Relaxed crystal structures

Hf15RuGe16 (Cm), relaxed in r2SCAN:
{"group": "Cm", "cell": {"a": 10.594, "b": 15.629, "c": 8.741, "beta": 127.08}, "sites": [["Hf", "2a", 0, 0, 0], ["Hf", "2a", 0.1415, 0, 0.5089], ["Hf", "2a", 0.5083, 0, 0.0083], ["Hf", "4b", 0.0092, 0.2518, 0.0114], ["Hf", "4b", 0.14, 0.2457, 0.506], ["Hf", "4b", 0.1838, 0.1236, 0.8678], ["Hf", "4b", 0.1868, 0.3759, 0.8693], ["Hf", "4b", 0.3222, 0.1234, 0.3691], ["Hf", "4b", 0.3218, 0.373, 0.3655], ["Ru", "2a", 0.6803, 0, 0.5529], ["Ge", "2a", 0.305, 0, 0.1361], ["Ge", "2a", 0.4814, 0, 0.6366], ["Ge", "2a", 0.8116, 0, 0.1415], ["Ge", "2a", 0.9642, 0, 0.6371], ["Ge", "4b", 0.0153, 0.124, 0.2313], ["Ge", "4b", 0.0267, 0.3826, 0.2597], ["Ge", "4b", 0.3151, 0.248, 0.1407], ["Ge", "4b", 0.3547, 0.3726, 0.729], ["Ge", "4b", 0.3595, 0.1233, 0.7388], ["Ge", "4b", 0.4696, 0.249, 0.6406]]}

Hf15CdGe16 (Cm), relaxed in r2SCAN:
{"group": "Cm", "cell": {"a": 10.667, "b": 15.737, "c": 8.765, "beta": 127.08}, "sites": [["Hf", "2a", 0, 0, 0], ["Hf", "2a", 0.1439, 0, 0.5077], ["Hf", "2a", 0.5043, 0, 0.0024], ["Hf", "4b", 0.0104, 0.2509, 0.0077], ["Hf", "4b", 0.1415, 0.2489, 0.5022], ["Hf", "4b", 0.1834, 0.1253, 0.8619], ["Hf", "4b", 0.1864, 0.3762, 0.865], ["Hf", "4b", 0.3182, 0.1251, 0.3611], ["Hf", "4b", 0.3184, 0.3736, 0.3631], ["Cd", "2a", 0.6466, 0, 0.5214], ["Ge", "2a", 0.2999, 0, 0.1283], ["Ge", "2a", 0.4637, 0, 0.6383], ["Ge", "2a", 0.8088, 0, 0.1384], ["Ge", "2a", 0.9717, 0, 0.6353], ["Ge", "4b", 0.012, 0.3754, 0.2326], ["Ge", "4b", 0.0147, 0.1238, 0.2305], ["Ge", "4b", 0.3128, 0.2506, 0.135], ["Ge", "4b", 0.358, 0.1256, 0.7337], ["Ge", "4b", 0.3608, 0.3712, 0.7314], ["Ge", "4b", 0.471, 0.2483, 0.6365]]}

Hf15PbGe16 (Cm), relaxed in r2SCAN:
{"group": "Cm", "cell": {"a": 10.74, "b": 15.757, "c": 8.833, "beta": 127.1}, "sites": [["Hf", "2a", 0, 0, 0], ["Hf", "2a", 0.1434, 0, 0.5093], ["Hf", "2a", 0.5014, 0, 0.0015], ["Hf", "4b", 0.0133, 0.25, 0.0088], ["Hf", "4b", 0.1433, 0.2485, 0.502], ["Hf", "4b", 0.1851, 0.1258, 0.8622], ["Hf", "4b", 0.1881, 0.3762, 0.8677], ["Hf", "4b", 0.3187, 0.1251, 0.3605], ["Hf", "4b", 0.3216, 0.3725, 0.3639], ["Pb", "2a", 0.6405, 0, 0.5209], ["Ge", "2a", 0.2978, 0, 0.125], ["Ge", "2a", 0.4566, 0, 0.6451], ["Ge", "2a", 0.8058, 0, 0.1388], ["Ge", "2a", 0.975, 0, 0.6378], ["Ge", "4b", 0.0115, 0.3724, 0.227], ["Ge", "4b", 0.0167, 0.1229, 0.2317], ["Ge", "4b", 0.3139, 0.2512, 0.1347], ["Ge", "4b", 0.3581, 0.1265, 0.7352], ["Ge", "4b", 0.3655, 0.3689, 0.7348], ["Ge", "4b", 0.4738, 0.2474, 0.6365]]}

YbHf15Ge16 (Cm), no spin, relaxed in r2SCAN:
{"group": "Cm", "cell": {"a": 10.704, "b": 15.662, "c": 8.807, "beta": 127.3}, "sites": [["Hf", "2a", 0.0009, 0, 0.0009], ["Hf", "2a", 0.1368, 0, 0.5035], ["Hf", "2a", 0.5, 0, 0], ["Hf", "4b", 0.0033, 0.25, 0.0019], ["Hf", "4b", 0.1363, 0.25, 0.5011], ["Hf", "4b", 0.1801, 0.1248, 0.8575], ["Hf", "4b", 0.1808, 0.3747, 0.8615], ["Hf", "4b", 0.3126, 0.1254, 0.3577], ["Hf", "4b", 0.3147, 0.3738, 0.3577], ["Yb", "2a", 0.6352, 0, 0.5016], ["Ge", "2a", 0.3031, 0, 0.1309], ["Ge", "2a", 0.4602, 0, 0.6345], ["Ge", "2a", 0.8046, 0, 0.1331], ["Ge", "2a", 0.9628, 0, 0.6307], ["Ge", "4b", 0.0089, 0.3737, 0.2252], ["Ge", "4b", 0.0102, 0.1245, 0.2273], ["Ge", "4b", 0.3067, 0.2496, 0.1318], ["Ge", "4b", 0.353, 0.125, 0.7277], ["Ge", "4b", 0.3548, 0.3737, 0.7296], ["Ge", "4b", 0.4639, 0.25, 0.6332]]}

SrHf15Ge16 (Cm), no spin, relaxed in r2SCAN:
{"group": "Cm", "cell": {"a": 10.757, "b": 15.716, "c": 8.843, "beta": 127.12}, "sites": [["Hf", "2a", 0.0012, 0, 0.0008], ["Hf", "2a", 0.1393, 0, 0.5049], ["Hf", "2a", 0.5, 0, 0], ["Hf", "4b", 0.0084, 0.2501, 0.004], ["Hf", "4b", 0.1397, 0.2499, 0.501], ["Hf", "4b", 0.182, 0.1251, 0.8581], ["Hf", "4b", 0.1838, 0.3746, 0.8655], ["Hf", "4b", 0.3122, 0.1258, 0.357], ["Hf", "4b", 0.318, 0.3727, 0.3595], ["Sr", "2a", 0.6364, 0, 0.5042], ["Ge", "2a", 0.2998, 0, 0.1276], ["Ge", "2a", 0.4568, 0, 0.6397], ["Ge", "2a", 0.8043, 0, 0.1349], ["Ge", "2a", 0.9685, 0, 0.6319], ["Ge", "4b", 0.0084, 0.3713, 0.2212], ["Ge", "4b", 0.012, 0.1239, 0.2283], ["Ge", "4b", 0.3096, 0.2499, 0.1323], ["Ge", "4b", 0.3544, 0.1256, 0.7298], ["Ge", "4b", 0.3615, 0.3708, 0.735], ["Ge", "4b", 0.4683, 0.2489, 0.6339]]}

LiHf15Ge16 (Cm), no spin, relaxed in r2SCAN:
{"group": "Cm", "cell": {"a": 10.652, "b": 15.559, "c": 8.776, "beta": 127.07}, "sites": [["Hf", "2a", 0, 0, 0], ["Hf", "2a", 0.1377, 0, 0.5045], ["Hf", "2a", 0.5017, 0, -0.0002], ["Hf", "4b", 0.0037, 0.2506, 0.0013], ["Hf", "4b", 0.1354, 0.2503, 0.5002], ["Hf", "4b", 0.1788, 0.1242, 0.857], ["Hf", "4b", 0.1813, 0.3755, 0.8611], ["Hf", "4b", 0.3126, 0.1253, 0.3587], ["Hf", "4b", 0.3121, 0.3736, 0.3567], ["Li", "2a", 0.639, 0, 0.5056], ["Ge", "2a", 0.3022, 0, 0.1305], ["Ge", "2a", 0.4679, 0, 0.6289], ["Ge", "2a", 0.8052, 0, 0.1336], ["Ge", "2a", 0.9591, 0, 0.6282], ["Ge", "4b", 0.0098, 0.3777, 0.2336], ["Ge", "4b", 0.0094, 0.1246, 0.227], ["Ge", "4b", 0.3079, 0.2491, 0.1311], ["Ge", "4b", 0.3534, 0.1244, 0.7278], ["Ge", "4b", 0.3492, 0.3764, 0.7221], ["Ge", "4b", 0.4637, 0.25, 0.634]]}

Hf15AuGe16 (Cm), no spin, relaxed in r2SCAN:
{"group": "Cm", "cell": {"a": 10.685, "b": 15.685, "c": 8.789, "beta": 127.14}, "sites": [["Hf", "2a", 0, 0, 0], ["Hf", "2a", 0.137, 0, 0.5055], ["Hf", "2a", 0.5007, 0, 0.0007], ["Hf", "4b", 0.008, 0.2513, 0.0078], ["Hf", "4b", 0.1374, 0.2485, 0.4979], ["Hf", "4b", 0.1788, 0.1234, 0.8591], ["Hf", "4b", 0.1836, 0.3744, 0.8693], ["Hf", "4b", 0.3154, 0.1244, 0.361], ["Hf", "4b", 0.3153, 0.3723, 0.3611], ["Au", "2a", 0.6753, 0, 0.6161], ["Ge", "2a", 0.3018, 0, 0.1316], ["Ge", "2a", 0.4529, 0, 0.6404], ["Ge", "2a", 0.8052, 0, 0.1385], ["Ge", "2a", 0.9626, 0, 0.6291], ["Ge", "4b", 0.0142, 0.3807, 0.2433], ["Ge", "4b", 0.0113, 0.1233, 0.2278], ["Ge", "4b", 0.3128, 0.2479, 0.1354], ["Ge", "4b", 0.3536, 0.1262, 0.7336], ["Ge", "4b", 0.3581, 0.369, 0.7273], ["Ge", "4b", 0.4696, 0.2477, 0.6353]]}

Hf15RuGe16 (Cm), relaxed in PBEsol:
{"group": "Cm", "cell": {"a": 10.542, "b": 15.674, "c": 8.63, "beta": 127.57}, "sites": [["Hf", "2a", 0, 0, 0], ["Hf", "2a", 0.1401, 0, 0.5104], ["Hf", "2a", 0.5059, 0, 0.0146], ["Hf", "4b", 0.0057, 0.2493, 0.0099], ["Hf", "4b", 0.1374, 0.2441, 0.5074], ["Hf", "4b", 0.3235, 0.377, 0.1536], ["Hf", "4b", 0.3267, 0.1235, 0.1531], ["Hf", "4b", 0.461, 0.1246, 0.6525], ["Hf", "4b", 0.4646, 0.373, 0.6562], ["Ru", "2a", 0.6628, 0, 0.5258], ["Ge", "2a", 0.179, 0, 0.8776], ["Ge", "2a", 0.3607, 0, 0.3894], ["Ge", "2a", 0.6782, 0, 0.8789], ["Ge", "2a", 0.8338, 0, 0.3847], ["Ge", "4b", 0.1293, 0.1214, 0.2792], ["Ge", "4b", 0.135, 0.3763, 0.2994], ["Ge", "4b", 0.1819, 0.2511, 0.8811], ["Ge", "4b", 0.2781, 0.376, 0.769], ["Ge", "4b", 0.2902, 0.1245, 0.7883], ["Ge", "4b", 0.3328, 0.2494, 0.3769]]}

Hf15IrGe16 (Cm), relaxed in PBEsol:
{"group": "Cm", "cell": {"a": 10.607, "b": 15.736, "c": 8.629, "beta": 127.7}, "sites": [["Hf", "2a", 0, 0, 0], ["Hf", "2a", 0.1434, 0, 0.5045], ["Hf", "2a", 0.5138, 0, 0.023], ["Hf", "4b", 0.0084, 0.2533, 0.0107], ["Hf", "4b", 0.1412, 0.2441, 0.512], ["Hf", "4b", 0.1834, 0.1243, 0.8639], ["Hf", "4b", 0.1839, 0.3777, 0.8619], ["Hf", "4b", 0.3158, 0.1262, 0.3619], ["Hf", "4b", 0.3195, 0.3719, 0.3614], ["Ir", "2a", 0.6777, 0, 0.4706], ["Ge", "2a", 0.3035, 0, 0.1339], ["Ge", "2a", 0.492, 0, 0.6152], ["Ge", "2a", 0.8136, 0, 0.1412], ["Ge", "2a", 0.9718, 0, 0.6356], ["Ge", "4b", 0.0118, 0.125, 0.2279], ["Ge", "4b", 0.0186, 0.3754, 0.2516], ["Ge", "4b", 0.3102, 0.2499, 0.1335], ["Ge", "4b", 0.3515, 0.3744, 0.7217], ["Ge", "4b", 0.3629, 0.1196, 0.7366], ["Ge", "4b", 0.4673, 0.2488, 0.642]]}

Hf15Ge16Sb (Cm), relaxed in PBEsol:
{"group": "Cm", "cell": {"a": 10.663, "b": 15.701, "c": 8.738, "beta": 127.44}, "sites": [["Hf", "2a", 0, 0, 0], ["Hf", "2a", 0.1326, 0, 0.4959], ["Hf", "2a", 0.5041, 0, 0.0069], ["Hf", "4b", 0.0053, 0.2508, 0.9959], ["Hf", "4b", 0.1447, 0.2473, 0.5054], ["Hf", "4b", 0.3253, 0.1235, 0.1404], ["Hf", "4b", 0.3253, 0.375, 0.1444], ["Hf", "4b", 0.4623, 0.1238, 0.643], ["Hf", "4b", 0.4624, 0.3716, 0.6439], ["Ge", "2a", 0.1699, 0, 0.8647], ["Ge", "2a", 0.2998, 0, 0.3532], ["Ge", "2a", 0.6772, 0, 0.8782], ["Ge", "2a", 0.8343, 0, 0.3709], ["Ge", "4b", 0.1237, 0.128, 0.2684], ["Ge", "4b", 0.138, 0.3694, 0.2792], ["Ge", "4b", 0.183, 0.2504, 0.8704], ["Ge", "4b", 0.2837, 0.3758, 0.7693], ["Ge", "4b", 0.2894, 0.1223, 0.7755], ["Ge", "4b", 0.3393, 0.2473, 0.3684], ["Sb", "2a", 0.5833, 0, 0.452]]}

Hf15CuGe16 (Cm), relaxed in PBEsol:
{"group": "Cm", "cell": {"a": 10.603, "b": 15.599, "c": 8.684, "beta": 127.43}, "sites": [["Hf", "2a", 0, 0, 0], ["Hf", "2a", 0.1382, 0, 0.5001], ["Hf", "2a", 0.5044, 0, 0.0066], ["Hf", "4b", 0.0005, 0.2515, 0.9998], ["Hf", "4b", 0.135, 0.2473, 0.5039], ["Hf", "4b", 0.1789, 0.1247, 0.8576], ["Hf", "4b", 0.1792, 0.3756, 0.8599], ["Hf", "4b", 0.3109, 0.1263, 0.3575], ["Hf", "4b", 0.3138, 0.3726, 0.3556], ["Cu", "2a", 0.6736, 0, 0.4323], ["Ge", "2a", 0.3029, 0, 0.1323], ["Ge", "2a", 0.482, 0, 0.6156], ["Ge", "2a", 0.8073, 0, 0.1337], ["Ge", "2a", 0.9676, 0, 0.6321], ["Ge", "4b", 0.007, 0.1254, 0.2231], ["Ge", "4b", 0.0093, 0.3753, 0.2371], ["Ge", "4b", 0.3049, 0.2494, 0.1297], ["Ge", "4b", 0.3414, 0.379, 0.7136], ["Ge", "4b", 0.3555, 0.1212, 0.727], ["Ge", "4b", 0.4614, 0.2503, 0.6362]]}

MgHf15Ge16 (Cm), relaxed in r2SCAN:
{"group": "Cm", "cell": {"a": 10.661, "b": 15.658, "c": 8.771, "beta": 127.2}, "sites": [["Mg", "2a", 0, 0, 0], ["Hf", "2a", 0.1368, 0, 0.5057], ["Hf", "2a", 0.4988, 0, 0.0009], ["Hf", "2a", 0.6391, 0, 0.5058], ["Hf", "4b", 0.0017, 0.2502, 0.0049], ["Hf", "4b", 0.1346, 0.2497, 0.5033], ["Hf", "4b", 0.3243, 0.1251, 0.147], ["Hf", "4b", 0.3246, 0.3739, 0.1475], ["Hf", "4b", 0.4569, 0.3755, 0.6445], ["Hf", "4b", 0.4588, 0.1249, 0.6476], ["Ge", "2a", 0.1735, 0, 0.8737], ["Ge", "2a", 0.3377, 0, 0.3769], ["Ge", "2a", 0.6746, 0, 0.8751], ["Ge", "2a", 0.8325, 0, 0.3713], ["Ge", "4b", 0.1278, 0.3755, 0.2778], ["Ge", "4b", 0.129, 0.1242, 0.276], ["Ge", "4b", 0.1736, 0.2496, 0.872], ["Ge", "4b", 0.2844, 0.1251, 0.7768], ["Ge", "4b", 0.2857, 0.3747, 0.7797], ["Ge", "4b", 0.331, 0.2498, 0.3739]]}

Hf15AgGe16 (Cm), relaxed in r2SCAN:
{"group": "Cm", "cell": {"a": 10.67, "b": 15.651, "c": 8.753, "beta": 126.96}, "sites": [["Hf", "2a", 0, 0, 0], ["Hf", "2a", 0.142, 0, 0.5072], ["Hf", "2a", 0.5047, 0, 0.0028], ["Hf", "4b", 0.0107, 0.2517, 0.0077], ["Hf", "4b", 0.1399, 0.2493, 0.5017], ["Hf", "4b", 0.182, 0.1245, 0.8604], ["Hf", "4b", 0.1851, 0.3768, 0.8634], ["Hf", "4b", 0.3154, 0.1253, 0.3599], ["Hf", "4b", 0.3159, 0.3736, 0.3614], ["Ag", "2a", 0.6524, 0, 0.5312], ["Ge", "2a", 0.2998, 0, 0.1289], ["Ge", "2a", 0.4644, 0, 0.635], ["Ge", "2a", 0.8079, 0, 0.1375], ["Ge", "2a", 0.9674, 0, 0.6326], ["Ge", "4b", 0.0121, 0.3777, 0.2376], ["Ge", "4b", 0.0128, 0.1241, 0.2295], ["Ge", "4b", 0.3129, 0.25, 0.1338], ["Ge", "4b", 0.357, 0.125, 0.7327], ["Ge", "4b", 0.3591, 0.3717, 0.7295], ["Ge", "4b", 0.4695, 0.2485, 0.6362]]}

Hf15OsGe16 (Cm), relaxed in r2SCAN:
{"group": "Cm", "cell": {"a": 10.58, "b": 15.672, "c": 8.734, "beta": 127.02}, "sites": [["Hf", "2a", 0, 0, 0], ["Hf", "2a", 0.144, 0, 0.5116], ["Hf", "2a", 0.5095, 0, 0.01], ["Hf", "4b", 0.0118, 0.2524, 0.0163], ["Hf", "4b", 0.1425, 0.2444, 0.5075], ["Hf", "4b", 0.186, 0.1241, 0.8718], ["Hf", "4b", 0.1895, 0.3764, 0.8728], ["Hf", "4b", 0.3259, 0.123, 0.3729], ["Hf", "4b", 0.3256, 0.373, 0.3706], ["Os", "2a", 0.6907, 0, 0.5733], ["Ge", "2a", 0.3058, 0, 0.1377], ["Ge", "2a", 0.4824, 0, 0.6414], ["Ge", "2a", 0.8136, 0, 0.146], ["Ge", "2a", 0.9683, 0, 0.6418], ["Ge", "4b", 0.0178, 0.1233, 0.2333], ["Ge", "4b", 0.0324, 0.3848, 0.2693], ["Ge", "4b", 0.318, 0.2482, 0.1449], ["Ge", "4b", 0.3589, 0.3701, 0.7339], ["Ge", "4b", 0.362, 0.1236, 0.7432], ["Ge", "4b", 0.4732, 0.2481, 0.6435]]}

Hf15Ge16Bi (Cm), relaxed in r2SCAN:
{"group": "Cm", "cell": {"a": 10.74, "b": 15.813, "c": 8.831, "beta": 127.38}, "sites": [["Hf", "2a", 0, 0, 0], ["Hf", "2a", 0.142, 0, 0.5111], ["Hf", "2a", 0.5028, 0, 0.0058], ["Hf", "4b", 0.0143, 0.2494, 0.0112], ["Hf", "4b", 0.1443, 0.2478, 0.5017], ["Hf", "4b", 0.1859, 0.1253, 0.8635], ["Hf", "4b", 0.1894, 0.376, 0.8688], ["Hf", "4b", 0.3218, 0.1246, 0.3628], ["Hf", "4b", 0.323, 0.3719, 0.3644], ["Ge", "2a", 0.2997, 0, 0.1272], ["Ge", "2a", 0.4512, 0, 0.6529], ["Ge", "2a", 0.8072, 0, 0.1412], ["Ge", "2a", 0.9717, 0, 0.6377], ["Ge", "4b", 0.0156, 0.3734, 0.2317], ["Ge", "4b", 0.0182, 0.1223, 0.2327], ["Ge", "4b", 0.3159, 0.2503, 0.1363], ["Ge", "4b", 0.3595, 0.1279, 0.7383], ["Ge", "4b", 0.3665, 0.368, 0.7328], ["Ge", "4b", 0.4759, 0.2473, 0.6378], ["Bi", "2a", 0.6371, 0, 0.5443]]}

CaHf15Ge16 (Cm), relaxed in r2SCAN:
{"group": "Cm", "cell": {"a": 10.716, "b": 15.66, "c": 8.816, "beta": 127.2}, "sites": [["Ca", "2a", 0, 0, 0], ["Hf", "2a", 0.1351, 0, 0.5031], ["Hf", "2a", 0.4974, 0, 0.9983], ["Hf", "2a", 0.6347, 0, 0.5021], ["Hf", "4b", 0.1302, 0.2499, 0.5003], ["Hf", "4b", 0.3202, 0.3733, 0.145], ["Hf", "4b", 0.3232, 0.1255, 0.1454], ["Hf", "4b", 0.4535, 0.3748, 0.64], ["Hf", "4b", 0.4549, 0.1248, 0.6453], ["Hf", "4b", 0.498, 0.2503, 0.0019], ["Ge", "2a", 0.1757, 0, 0.8669], ["Ge", "2a", 0.3338, 0, 0.3734], ["Ge", "2a", 0.6713, 0, 0.8723], ["Ge", "2a", 0.8309, 0, 0.3691], ["Ge", "4b", 0.1247, 0.3757, 0.275], ["Ge", "4b", 0.1271, 0.1267, 0.2787], ["Ge", "4b", 0.1699, 0.2496, 0.8695], ["Ge", "4b", 0.2787, 0.3731, 0.772], ["Ge", "4b", 0.282, 0.1253, 0.7744], ["Ge", "4b", 0.3277, 0.2496, 0.3712]]}

Hf15OsGe16 (Cm), relaxed in PBEsol:
{"group": "Cm", "cell": {"a": 10.529, "b": 15.771, "c": 8.598, "beta": 127.61}, "sites": [["Hf", "2a", 0, 0, 0], ["Hf", "2a", 0.1447, 0, 0.515], ["Hf", "2a", 0.5097, 0, 0.0199], ["Hf", "4b", 0.0086, 0.2494, 0.0141], ["Hf", "4b", 0.1408, 0.2421, 0.5103], ["Hf", "4b", 0.326, 0.3768, 0.1573], ["Hf", "4b", 0.3307, 0.1229, 0.1581], ["Hf", "4b", 0.4656, 0.1246, 0.6568], ["Hf", "4b", 0.4681, 0.3731, 0.6598], ["Os", "2a", 0.6727, 0, 0.5385], ["Ge", "2a", 0.1823, 0, 0.8813], ["Ge", "2a", 0.367, 0, 0.3953], ["Ge", "2a", 0.6824, 0, 0.883], ["Ge", "2a", 0.8374, 0, 0.3882], ["Ge", "4b", 0.132, 0.1207, 0.2812], ["Ge", "4b", 0.1393, 0.3759, 0.3058], ["Ge", "4b", 0.1851, 0.2504, 0.8857], ["Ge", "4b", 0.2813, 0.374, 0.7729], ["Ge", "4b", 0.2944, 0.1242, 0.7932], ["Ge", "4b", 0.3364, 0.249, 0.381]]}

Hf15OsGe16 (Cm), no spin, relaxed in r2SCAN:
{"group": "Cm", "cell": {"a": 10.607, "b": 15.783, "c": 8.702, "beta": 127.61}, "sites": [["Hf", "2a", 0, 0, 0], ["Hf", "2a", 0.1395, 0, 0.5042], ["Hf", "2a", 0.5099, 0, 0.018], ["Hf", "4b", 0.0059, 0.2515, 0.0066], ["Hf", "4b", 0.1402, 0.2434, 0.5084], ["Hf", "4b", 0.179, 0.1237, 0.8609], ["Hf", "4b", 0.1834, 0.3772, 0.8609], ["Hf", "4b", 0.3188, 0.1239, 0.3618], ["Hf", "4b", 0.3181, 0.3728, 0.3592], ["Os", "2a", 0.6524, 0, 0.4782], ["Ge", "2a", 0.3049, 0, 0.1305], ["Ge", "2a", 0.4877, 0, 0.6203], ["Ge", "2a", 0.8108, 0, 0.1376], ["Ge", "2a", 0.9593, 0, 0.6297], ["Ge", "4b", 0.0122, 0.1246, 0.2273], ["Ge", "4b", 0.0182, 0.3751, 0.2455], ["Ge", "4b", 0.3095, 0.2493, 0.1326], ["Ge", "4b", 0.3475, 0.3754, 0.7177], ["Ge", "4b", 0.3605, 0.1206, 0.7367], ["Ge", "4b", 0.4651, 0.2486, 0.6369]]}
